Relaxed structures from a DFT study of these cases:
- an O vacancy near the interface of amorphous HfO2 on amorphous InGaZn4O7
- an O vacancy with added H near the interface of amorphous HfO2 on amorphous InGaZn4O7

They can include metastable forms and reference structures, such as a clean host or a free molecule. Learned potentials proposed many of the starting structures, and made any amorphous part.

A periodic cell (Ga11HHf40In11O156Zn44, charge +3), relaxed in r2SCAN:
263
Lattice="11 0 0 0 11 0 0 0 26.5684" pbc="T T T"
O 4.338 8.618 0.156
O 2.925 6.432 0.624
O 10.913 7.129 0.554
In 1.467 2.528 0.875
O 9.69 9.523 0.878
O 6.698 9.008 0.997
Zn 0.125 10.803 1.112
Zn 7.309 7.164 1.17
O 6.173 5.585 1.311
O 1.871 9.984 1.334
O 1.172 4.485 1.439
Zn 5.879 1.842 1.475
Zn 2.839 8.353 1.486
O 5.149 0.034 1.567
In 7.961 10.527 1.631
O 10.838 1.583 2.028
Zn 4.409 6.001 1.971
Zn 3.29 0.06 2.159
Zn 10.145 7.926 2.201
O 7.774 1.47 2.317
O 2.614 1.864 2.482
O 5.364 3.313 2.576
Zn 5.499 9.151 2.632
O 8.892 4.146 2.674
Zn 6.921 4.4 2.7
Ga 9.279 2.382 2.789
O 8.403 7.284 2.808
O 4.199 7.786 2.869
Zn 1.43 5.178 3.187
O 3.407 5.418 3.586
O 0.094 6.525 3.636
O 7.039 9.981 3.617
Zn 0.961 1.855 3.729
In 3.714 3.235 3.752
O 10.265 9.194 3.896
O 3.997 10.546 3.986
In 9.039 5.725 4.13
Zn 5.777 0.283 4.377
O 1.691 3.542 4.419
O 9.949 1.884 4.517
O 2.179 8.359 4.547
Zn 8.214 8.725 4.506
O 7.091 4.893 4.622
Ga 3.584 7.022 4.618
Zn 10.152 10.95 4.719
Ga 0.396 7.966 4.76
O 5.017 2.075 5.024
O 1.284 0.306 5.077
Ga 2.739 10.024 5.16
Zn 6.368 3.372 5.461
O 8.282 7.204 5.687
O 5.051 7.387 5.676
Zn 1.052 4.698 5.903
O 10.061 4.968 5.864
Zn 9.569 3.077 6.106
Zn 6.53 6.158 6.081
O 8.899 10.375 6.09
O 2.405 6.096 6.237
O 6.006 10.857 6.376
Ga 1.198 1.352 6.632
O 0.108 7.936 6.569
O 7.771 2.419 6.718
Zn 5.382 8.989 6.695
Zn 4.68 1.317 6.768
Ga 7.697 0.502 6.907
O 0.473 2.995 6.915
O 5.373 4.511 6.876
O 3.293 9.482 6.87
In 9.492 6.566 7.324
O 2.864 1.13 7.399
Zn 10.207 9.558 7.356
Zn 3.723 5.288 7.459
Zn 2.002 7.661 7.53
O 0.138 0.274 7.694
O 7.675 5.492 7.97
O 6.379 8.332 8.298
In 6.619 3.632 8.389
Ga 2.67 10.45 8.447
O 5.243 2.02 8.511
O 7.73 0.264 8.72
Zn 0.665 3.886 8.699
O 10.748 5.596 8.738
O 9.435 8.375 8.748
O 3.516 6.887 8.817
O 2.63 4.137 8.879
O 1.499 9.059 8.861
Zn 3.33 2.344 9.2
Ga 0.253 0.918 9.423
Zn 4.659 8.358 9.363
Zn 5.775 0.507 9.565
In 6.76 6.441 9.564
O 4.215 10.242 9.566
O 2.055 0.763 9.829
O 10.679 2.593 9.779
In 7.741 9.333 9.753
O 5.37 4.888 10.041
In 10.976 8.921 10.306
Zn 8.284 1.333 10.394
O 7.385 3.099 10.393
In 3.322 5.512 10.416
O 10.137 10.862 10.377
Ga 10.307 5.911 10.464
O 6.076 7.984 10.795
O 8.449 6.115 10.871
O 4.063 2.075 11.066
O 6.919 10.963 11.054
O 0.516 7.109 11.176
Zn 5.582 3.323 11.318
O 8.937 8.869 11.481
In 3.339 10.96 11.49
Zn 8.431 4.253 11.591
Zn 10.755 2.617 11.723
O 10.428 4.547 11.729
O 1.618 9.775 11.961
O 2.301 4.615 12.053
O 3.735 6.858 12.116
Zn 2.091 7.938 12.229
Zn 9.461 10.611 12.227
O 9.092 1.577 12.269
Zn 2.692 2.694 12.317
Zn 8.347 7.372 12.498
Ga 5.198 7.934 12.455
O 4.727 9.709 12.558
O 1.007 1.82 12.927
Zn 6.405 10.734 12.882
Zn 0.639 5.431 13.021
O 5.149 3.945 13.159
O 6.543 6.995 13.373
O 3.654 0.854 13.488
O 8.197 4.099 13.536
Zn 3.516 5.138 13.588
O 6.546 1.565 13.74
Zn 1.076 10.815 13.686
Ga 8.263 2.252 13.809
Zn 6.491 5.056 13.879
O 1.469 7.061 13.851
O 10.233 9.899 13.854
O 9.454 6.724 13.982
O 2.934 3.207 14.344
O 7.149 9.562 14.278
Zn 10.831 8.069 14.355
Hf 4.772 2.16 14.557
O 10.918 4.301 14.631
Zn 4.073 10.215 14.58
O 4.549 8.279 14.804
Hf 1.111 2.679 14.897
O 2.173 9.667 14.953
O 9.3 1.441 15.124
Hf 9.264 5.236 15.321
Hf 8.767 10.247 15.333
Hf 6.535 7.801 15.38
O 3.317 5.758 15.463
Hf 2.625 7.682 15.544
O 0.983 0.853 15.555
O 7.084 5.794 15.65
O 4.887 0.697 16.011
O 5.039 3.637 16.042
O 8.213 3.651 16.115
O 0.677 7.798 16.224
O 8.367 8.358 16.204
O 10.309 9.921 16.546
O 7.648 0.311 16.645
O 1.767 3.31 16.74
Hf 1.339 10.325 16.879
Hf 8.863 1.989 17.114
Hf 3.348 4.514 17.088
O 5.574 7.47 17.123
Hf 6.558 4.33 17.225
O 9.708 6.042 17.157
O 2.88 8.854 17.299
Hf 10.119 8.057 17.487
Hf 5.957 0.53 17.752
O 10.219 3.482 17.893
O 2.016 0.771 18.036
H 7.561 6.435 18.01
O 7.12 2.573 18.084
O 2.998 6.22 18.177
O 10.236 1.002 18.265
Hf 0.941 2.339 18.489
O 4.921 4.326 18.465
Hf 4.275 7.948 18.455
O 7.566 5.649 18.582
O 0.3 9.452 18.669
O 4.988 9.99 18.712
O 8.743 8.674 18.936
O 2.446 3.801 19.085
Hf 9.665 5.068 19.124
O 7.559 0.357 19.18
O 5.029 1.604 19.205
O 0.328 6.906 19.301
Hf 9.421 10.646 19.612
O 5.734 7.527 19.912
Hf 1.875 5.664 19.998
Hf 4.22 3.281 20.132
O 8.754 3.619 20.258
O 0.192 4.459 20.294
Hf 1.09 8.766 20.349
O 2.909 7.606 20.399
Hf 4.365 10.98 20.435
O 0.793 1.915 20.468
Hf 7.319 1.997 20.548
Hf 7.712 7.87 20.462
O 2.45 10.293 20.488
O 9.142 1.199 20.934
O 8.981 6.408 20.882
O 5.961 3.534 21.065
O 10.966 10.367 21.071
O 3.414 1.648 21.219
O 3.509 4.985 21.193
O 8.461 9.574 21.296
O 6.11 0.557 21.424
Hf 10.279 2.853 21.48
Hf 4.712 7.436 21.706
O 4.666 9.511 21.835
Hf 1.655 0.671 21.883
O 10.978 8.086 22.073
O 1.338 6.008 22.194
O 6.694 8.138 22.281
O 5.75 5.957 22.605
O 7.643 2.491 22.666
Hf 9.947 6.227 22.705
Hf 9.89 9.952 22.838
O 10.862 1.161 22.917
O 1.507 3.23 22.856
Hf 6.399 10.177 22.861
Hf 6.43 4.115 23.027
O 10.143 4.213 22.954
Hf 2.748 4.662 23.095
O 1.741 9.748 23.052
O 3.553 7.366 23.353
Hf 1.538 7.733 23.479
O 4.495 3.534 23.591
O 8.13 5.532 23.555
O 8.213 10.834 23.6
O 8.952 8.082 23.67
O 2.325 1.039 23.852
O 5.674 0.631 24.232
Hf 7.027 7.164 24.169
Hf 0.529 2.387 24.531
O 10.968 6.758 24.537
O 5.96 8.941 24.58
Hf 7.706 1.515 24.679
O 10.759 9.709 24.721
Zn 9.127 4.121 24.787
O 2.389 5.73 24.778
Hf 4.026 1.948 24.894
O 9.527 2.109 25.002
O 7.146 3.563 24.979
Hf 1.857 10.428 25.093
O 5.562 6.107 25.238
O 2.102 8.403 25.321
Hf 3.873 7.168 25.488
O 2.364 2.982 25.583
O 10.958 4.133 25.592
Hf 9.851 8.16 25.692
O 3.652 0.089 25.813
O 8.119 7.204 25.94
O 0.79 0.909 26.072
Hf 5.509 10.205 26.19
O 7.268 0.395 26.324
Zn 5.919 4.422 26.308
O 5.096 2.635 26.394
Hf 1.044 5.653 26.371

A periodic cell (Ga11HHf40In11O156Zn44, charge +3), relaxed in r2SCAN:
263
Lattice="11 0 0 0 11 0 0 0 26.5684" pbc="T T T"
O 4.372 8.637 0.174
O 10.95 7.117 0.525
O 2.963 6.475 0.648
O 9.723 9.501 0.828
In 1.472 2.497 0.858
O 6.772 8.976 0.913
Zn 7.347 7.119 1.132
Zn 0.171 10.778 1.059
O 6.191 5.557 1.3
Zn 5.91 1.81 1.438
O 1.288 4.463 1.484
Zn 2.861 8.36 1.499
O 1.874 9.967 1.477
O 5.178 10.998 1.524
In 8.001 10.511 1.583
O 10.864 1.56 2.014
Zn 4.439 6.003 1.964
Zn 3.332 0.054 2.172
Zn 10.188 7.925 2.166
O 7.807 1.446 2.291
O 2.637 1.853 2.477
Zn 5.548 9.139 2.531
O 5.395 3.271 2.551
O 8.918 4.128 2.654
Zn 6.943 4.37 2.678
Ga 9.309 2.363 2.763
O 8.445 7.266 2.776
O 4.255 7.788 2.872
Zn 1.479 5.17 3.229
O 3.458 5.414 3.6
O 0.129 6.517 3.628
O 7.068 9.96 3.572
Zn 0.995 1.839 3.715
In 3.745 3.217 3.73
O 10.279 9.182 3.884
O 4.027 10.561 4.006
In 9.074 5.707 4.103
Zn 5.817 0.262 4.357
O 1.733 3.519 4.441
Zn 8.233 8.681 4.43
O 9.974 1.881 4.5
O 7.118 4.885 4.601
Ga 3.634 7.036 4.595
O 2.212 8.352 4.559
Ga 0.424 7.964 4.745
Zn 10.164 10.944 4.692
O 5.051 2.071 5.016
O 1.3 0.299 5.083
Ga 2.761 10.026 5.16
Zn 6.386 3.374 5.448
O 8.307 7.196 5.66
O 5.071 7.38 5.691
Zn 1.08 4.681 5.913
O 10.087 4.962 5.851
Zn 9.591 3.072 6.085
Zn 6.559 6.154 6.053
O 8.931 10.408 6.093
O 2.41 6.087 6.254
O 6.035 10.864 6.365
Ga 1.218 1.35 6.631
O 0.127 7.943 6.557
O 7.794 2.43 6.72
Zn 5.416 9.004 6.654
Zn 4.694 1.315 6.752
Ga 7.719 0.516 6.907
O 0.479 2.985 6.928
O 5.403 4.519 6.876
O 3.311 9.491 6.883
In 9.519 6.565 7.299
Zn 10.221 9.565 7.331
O 2.884 1.141 7.411
Zn 3.745 5.289 7.448
Zn 2.016 7.659 7.52
O 0.191 0.254 7.714
O 7.712 5.487 7.96
O 6.403 8.339 8.264
In 6.651 3.627 8.375
O 5.258 2.03 8.499
Ga 2.671 10.456 8.457
O 7.735 0.283 8.726
Zn 0.675 3.897 8.7
O 10.755 5.606 8.745
O 9.444 8.386 8.73
O 3.537 6.881 8.815
O 2.639 4.145 8.886
O 1.533 9.038 8.884
Zn 3.34 2.349 9.192
Zn 4.662 8.374 9.285
Ga 0.267 0.931 9.432
In 6.772 6.449 9.522
Zn 5.768 0.526 9.565
O 4.221 10.245 9.59
In 7.75 9.353 9.726
O 2.066 0.764 9.845
O 10.695 2.606 9.791
O 5.383 4.917 10.053
In 10.968 8.929 10.279
Zn 8.275 1.342 10.41
O 7.389 3.112 10.399
In 3.331 5.515 10.418
O 10.143 10.878 10.382
Ga 10.3 5.921 10.466
O 6.094 8.016 10.735
O 8.438 6.127 10.871
O 4.068 2.099 11.057
O 6.898 10.973 11.06
O 0.493 7.13 11.19
Zn 5.58 3.344 11.312
O 8.934 8.883 11.461
In 3.349 10.975 11.511
Zn 8.418 4.27 11.607
Zn 10.75 2.63 11.732
O 10.417 4.564 11.74
O 1.624 9.801 11.988
O 2.316 4.628 12.074
O 3.725 6.892 12.127
Zn 2.066 7.953 12.223
Zn 9.452 10.615 12.223
O 9.083 1.587 12.287
Ga 5.21 7.957 12.338
Zn 2.716 2.697 12.358
Zn 8.341 7.391 12.479
O 4.704 9.692 12.657
Zn 6.377 10.782 12.889
O 1.004 1.856 12.951
Zn 0.647 5.418 13.028
O 5.132 3.978 13.157
O 6.493 7.049 13.357
O 3.669 0.927 13.474
O 8.18 4.117 13.555
Zn 3.511 5.168 13.61
Zn 1.073 10.843 13.688
O 6.538 1.59 13.777
Ga 8.258 2.275 13.826
Zn 6.468 5.059 13.929
O 1.438 7.076 13.857
O 10.221 9.952 13.867
O 9.384 6.791 14.017
O 7.211 9.571 14.209
Zn 10.782 8.106 14.322
O 2.901 3.263 14.418
Hf 4.773 2.244 14.604
O 10.911 4.33 14.64
Zn 4.079 10.294 14.65
Hf 1.067 2.682 14.925
O 2.195 9.691 14.959
O 9.313 1.544 15.172
O 4.621 8.415 15.173
Hf 9.239 5.261 15.338
Hf 6.575 7.861 15.296
Hf 8.742 10.355 15.338
O 3.369 5.846 15.492
Hf 2.536 7.746 15.548
O 0.97 0.837 15.556
O 7.112 5.875 15.6
O 4.798 0.737 16.012
O 5.04 3.718 16.053
O 8.162 3.756 16.227
O 0.617 7.886 16.206
O 8.257 8.473 16.265
H 4.746 6.55 16.437
O 7.54 0.444 16.548
O 10.232 9.96 16.563
O 1.727 3.27 16.789
Hf 1.267 10.319 16.899
Hf 3.306 4.475 17.078
O 9.722 6.067 17.132
O 5.357 6.848 17.15
Hf 8.764 2.065 17.191
Hf 6.563 4.573 17.384
O 2.778 8.81 17.367
Hf 10.016 8.068 17.473
Hf 5.873 0.503 17.738
O 10.207 3.509 18.001
O 1.95 0.731 18.072
O 7.081 2.672 18.198
O 2.874 6.149 18.181
O 10.159 1.008 18.269
Hf 0.862 2.299 18.527
O 4.803 4.255 18.489
Hf 4.073 7.837 18.553
O 7.598 5.627 18.703
O 0.212 9.441 18.67
O 4.945 9.918 18.666
O 8.697 8.661 18.933
O 7.51 0.322 19.06
O 5.004 1.564 19.213
O 2.279 3.78 19.208
Hf 9.495 5.084 19.162
O 0.327 6.91 19.346
Hf 9.357 10.595 19.592
O 5.642 7.46 19.848
Hf 1.777 5.619 20.086
Hf 4.144 3.263 20.16
O 8.67 3.548 20.271
O 2.895 7.591 20.332
Hf 7.226 1.971 20.418
Hf 7.643 7.761 20.379
Hf 1.021 8.741 20.35
O 2.409 10.255 20.439
Hf 4.338 10.918 20.425
O 0.647 1.976 20.52
O 10.935 4.661 20.677
O 9.008 1.086 20.906
O 8.948 6.387 20.881
O 5.897 3.451 21.085
O 10.902 10.34 21.059
O 3.35 1.593 21.166
O 3.554 5.046 21.159
O 8.358 9.517 21.28
O 6.093 0.522 21.401
Hf 10.042 2.727 21.569
Hf 4.712 7.382 21.712
Hf 1.602 0.645 21.834
O 4.677 9.459 21.807
O 10.906 8.026 22.06
O 1.404 6.037 22.22
O 6.674 8.037 22.212
Hf 10.183 5.923 22.463
O 7.824 2.552 22.598
O 5.729 5.896 22.636
Hf 9.827 9.905 22.843
Hf 6.48 10.112 22.794
O 10.867 1.173 22.924
O 1.747 3.36 22.977
Hf 6.543 4.096 22.977
O 1.739 9.728 22.958
O 10.281 3.976 23.159
Hf 2.978 4.772 23.157
O 3.506 7.283 23.316
O 8.255 5.539 23.405
Hf 1.47 7.75 23.5
O 8.229 10.933 23.528
O 4.614 3.518 23.609
O 2.343 1.04 23.767
O 8.773 8.342 23.82
Hf 7.09 7.105 24.143
O 5.71 0.588 24.2
O 10.888 6.724 24.429
Hf 0.57 2.486 24.477
O 5.939 8.882 24.519
Hf 7.747 1.528 24.686
O 10.834 9.626 24.655
O 2.405 5.739 24.847
Hf 4.056 1.925 24.852
O 7.208 3.609 24.941
Zn 9.16 4.161 24.894
O 9.55 2.103 25.049
Hf 1.862 10.462 24.996
O 5.563 6.117 25.24
O 2.156 8.446 25.284
Hf 3.894 7.209 25.484
O 2.414 2.929 25.609
Hf 9.83 8.12 25.649
O 10.991 4.112 25.713
O 3.663 0.064 25.759
O 8.179 7 25.916
O 0.81 0.886 26.026
Hf 5.538 10.194 26.112
O 7.299 0.376 26.295
O 5.179 2.594 26.334
Zn 5.924 4.419 26.268
Hf 1.095 5.631 26.439

A periodic cell (Ga11HHf40In11O156Zn44, charge +3), relaxed in r2SCAN:
263
Lattice="11 0 0 0 11 0 0 0 26.5684" pbc="T T T"
O 4.376 8.581 0.113
O 2.934 6.415 0.619
O 10.915 7.115 0.562
In 1.47 2.525 0.855
O 9.697 9.511 0.874
O 6.72 8.989 0.971
Zn 0.123 10.8 1.102
Zn 7.313 7.141 1.156
O 6.17 5.565 1.296
O 1.887 9.98 1.263
O 1.188 4.476 1.446
Zn 2.855 8.348 1.436
Zn 5.874 1.81 1.453
O 5.151 10.996 1.535
In 7.963 10.516 1.618
O 10.842 1.575 2.024
Zn 4.413 5.996 1.964
Zn 3.297 0.053 2.131
Zn 10.147 7.92 2.199
O 7.777 1.457 2.305
O 2.613 1.853 2.467
O 5.369 3.284 2.559
Zn 5.501 9.151 2.591
O 8.892 4.136 2.667
Zn 6.92 4.379 2.687
Ga 9.281 2.371 2.779
O 8.403 7.273 2.801
O 4.194 7.792 2.846
Zn 1.438 5.177 3.189
O 3.418 5.418 3.584
O 0.098 6.522 3.639
O 7.034 9.972 3.606
Zn 0.965 1.85 3.719
In 3.717 3.224 3.735
O 10.259 9.192 3.897
O 3.987 10.56 3.977
In 9.041 5.713 4.122
Zn 5.774 0.277 4.37
O 1.7 3.535 4.416
O 9.947 1.884 4.512
O 2.178 8.366 4.547
Zn 8.205 8.706 4.48
O 7.087 4.89 4.607
Ga 3.585 7.034 4.598
Zn 10.142 10.951 4.719
Ga 0.396 7.967 4.759
O 5.017 2.078 5.023
O 1.28 0.31 5.081
Ga 2.739 10.033 5.159
Zn 6.365 3.375 5.46
O 8.279 7.2 5.68
O 5.05 7.399 5.657
Zn 1.056 4.695 5.897
O 10.063 4.969 5.86
Zn 9.571 3.077 6.101
Zn 6.525 6.163 6.057
O 8.9 10.39 6.102
O 2.4 6.101 6.232
O 6.006 10.867 6.371
Ga 1.197 1.357 6.635
O 0.105 7.944 6.57
O 7.771 2.428 6.722
Zn 5.388 8.998 6.673
Zn 4.676 1.322 6.766
Ga 7.694 0.511 6.916
O 0.471 3.001 6.917
O 5.383 4.532 6.875
O 3.293 9.495 6.874
In 9.495 6.57 7.317
O 2.862 1.141 7.408
Zn 3.721 5.294 7.449
Zn 10.205 9.568 7.357
Zn 1.998 7.669 7.526
O 0.145 0.279 7.706
O 7.695 5.487 7.976
O 6.383 8.34 8.277
In 6.625 3.639 8.386
O 5.242 2.035 8.506
Ga 2.664 10.46 8.457
O 7.715 0.282 8.734
Zn 0.662 3.905 8.697
O 10.741 5.613 8.749
O 3.513 6.896 8.808
O 9.428 8.387 8.752
O 2.628 4.152 8.871
O 1.5 9.062 8.868
Zn 3.323 2.357 9.197
Zn 4.656 8.371 9.318
Ga 0.254 0.933 9.432
In 6.771 6.452 9.546
Zn 5.757 0.531 9.579
O 4.21 10.248 9.583
O 2.055 0.769 9.841
O 10.69 2.611 9.785
In 7.736 9.355 9.752
O 5.369 4.917 10.042
In 10.966 8.935 10.303
Zn 8.26 1.347 10.417
O 7.381 3.122 10.405
In 3.316 5.527 10.41
O 10.131 10.878 10.382
Ga 10.293 5.932 10.474
O 6.085 8.008 10.759
O 8.435 6.142 10.894
O 4.061 2.104 11.056
O 6.89 10.98 11.075
O 0.506 7.13 11.184
Zn 5.573 3.35 11.313
O 8.924 8.893 11.488
In 3.342 10.973 11.512
Zn 8.421 4.277 11.608
Zn 10.758 2.639 11.727
O 10.417 4.568 11.737
O 2.298 4.63 12.047
O 1.608 9.797 11.978
O 3.726 6.884 12.12
Zn 2.08 7.959 12.234
Zn 9.452 10.63 12.231
O 9.091 1.598 12.277
Zn 2.696 2.7 12.333
Ga 5.209 7.95 12.384
Zn 8.328 7.41 12.525
O 4.7 9.691 12.618
O 1.006 1.832 12.929
Zn 6.375 10.765 12.911
Zn 0.644 5.445 13.027
O 5.142 3.99 13.157
O 6.494 7.061 13.404
O 3.696 0.897 13.471
O 8.196 4.133 13.563
Zn 3.49 5.154 13.586
Zn 1.077 10.826 13.69
O 6.56 1.605 13.765
Ga 8.275 2.288 13.816
Zn 6.483 5.081 13.905
O 1.442 7.098 13.863
O 10.201 9.961 13.885
O 9.446 6.795 14.002
O 7.127 9.596 14.299
O 2.907 3.222 14.358
Zn 10.818 8.129 14.353
Hf 4.78 2.252 14.566
O 10.941 4.33 14.621
Zn 4.082 10.281 14.636
Hf 1.067 2.66 14.909
O 2.201 9.674 14.96
O 4.551 8.372 15.052
O 9.368 1.63 15.165
Hf 9.284 5.269 15.316
Hf 8.724 10.328 15.346
O 3.252 5.76 15.446
Hf 6.488 7.811 15.424
O 0.974 0.813 15.54
O 7.155 5.883 15.576
Hf 2.599 7.694 15.553
O 4.846 0.756 15.998
O 5.069 3.676 16.08
O 0.665 7.96 16.248
O 8.169 3.842 16.28
O 8.266 8.469 16.265
O 7.631 0.504 16.561
O 10.222 9.989 16.592
O 1.795 3.224 16.74
Hf 1.288 10.275 16.859
Hf 3.36 4.454 17.035
O 9.77 6.09 17.105
O 5.493 6.931 17.148
Hf 8.848 2.148 17.16
Hf 6.586 4.762 17.38
O 2.908 8.803 17.372
Hf 10.018 8.09 17.471
Hf 5.987 0.842 17.662
O 10.285 3.533 17.879
O 1.96 0.696 18.039
O 7.05 2.652 18.145
O 2.867 6.127 18.15
O 10.168 1.058 18.312
Hf 4.17 7.669 18.431
Hf 0.933 2.295 18.503
O 4.882 4.387 18.515
O 5.209 9.947 18.619
O 0.239 9.428 18.672
O 7.692 5.68 18.754
O 8.702 8.669 18.958
H 6.067 9.641 18.959
O 7.516 0.359 19.131
O 4.835 1.581 19.146
O 2.421 3.743 19.105
Hf 9.633 5.097 19.118
O 0.309 6.87 19.343
Hf 9.39 10.635 19.61
O 5.695 7.536 19.858
Hf 1.814 5.583 20.033
Hf 4.206 3.288 20.13
O 8.796 3.537 20.249
O 0.167 4.42 20.35
Hf 1.073 8.718 20.323
O 2.92 7.536 20.354
Hf 7.708 7.698 20.399
Hf 4.34 10.998 20.448
O 0.798 1.86 20.482
Hf 7.349 2.006 20.528
O 2.458 10.241 20.473
O 9.046 6.349 20.936
O 9.121 1.127 20.969
O 5.957 3.492 21.058
O 10.954 10.312 21.063
O 3.482 4.954 21.209
O 3.427 1.59 21.284
O 8.396 9.512 21.292
O 6.112 0.532 21.37
Hf 10.285 2.804 21.492
Hf 4.706 7.405 21.69
O 4.698 9.478 21.787
Hf 1.648 0.614 21.903
O 10.998 8.049 22.079
O 1.327 5.966 22.227
O 6.703 8.05 22.224
O 5.744 5.906 22.562
O 7.652 2.471 22.656
Hf 9.992 6.156 22.728
O 1.522 3.187 22.848
Hf 9.878 9.889 22.817
Hf 6.482 10.112 22.764
O 10.866 1.115 22.921
Hf 6.437 4.082 23.025
O 10.167 4.135 23.003
Hf 2.753 4.616 23.115
O 1.773 9.718 23.059
O 3.559 7.347 23.341
O 8.143 5.482 23.549
Hf 1.544 7.714 23.489
O 4.504 3.5 23.583
O 8.236 10.803 23.595
O 8.959 8.044 23.664
O 2.31 1.006 23.868
Hf 7.047 7.122 24.145
O 5.699 0.594 24.189
Hf 0.525 2.362 24.522
O 6.019 8.921 24.519
O 10.976 6.728 24.559
Hf 7.704 1.479 24.656
O 10.772 9.664 24.702
Zn 9.124 4.077 24.819
O 2.392 5.705 24.782
Hf 4.038 1.899 24.864
O 9.526 2.075 25.008
O 7.144 3.527 24.979
Hf 1.862 10.398 25.116
O 5.571 6.066 25.204
O 2.111 8.368 25.33
Hf 3.883 7.124 25.472
O 2.375 2.959 25.557
O 10.965 4.101 25.624
Hf 9.851 8.136 25.692
O 3.678 0.045 25.786
O 8.124 7.165 25.927
O 0.793 0.893 26.072
Hf 5.54 10.172 26.13
O 7.272 0.375 26.312
Zn 5.912 4.386 26.3
O 5.086 2.598 26.377
Hf 1.046 5.64 26.375
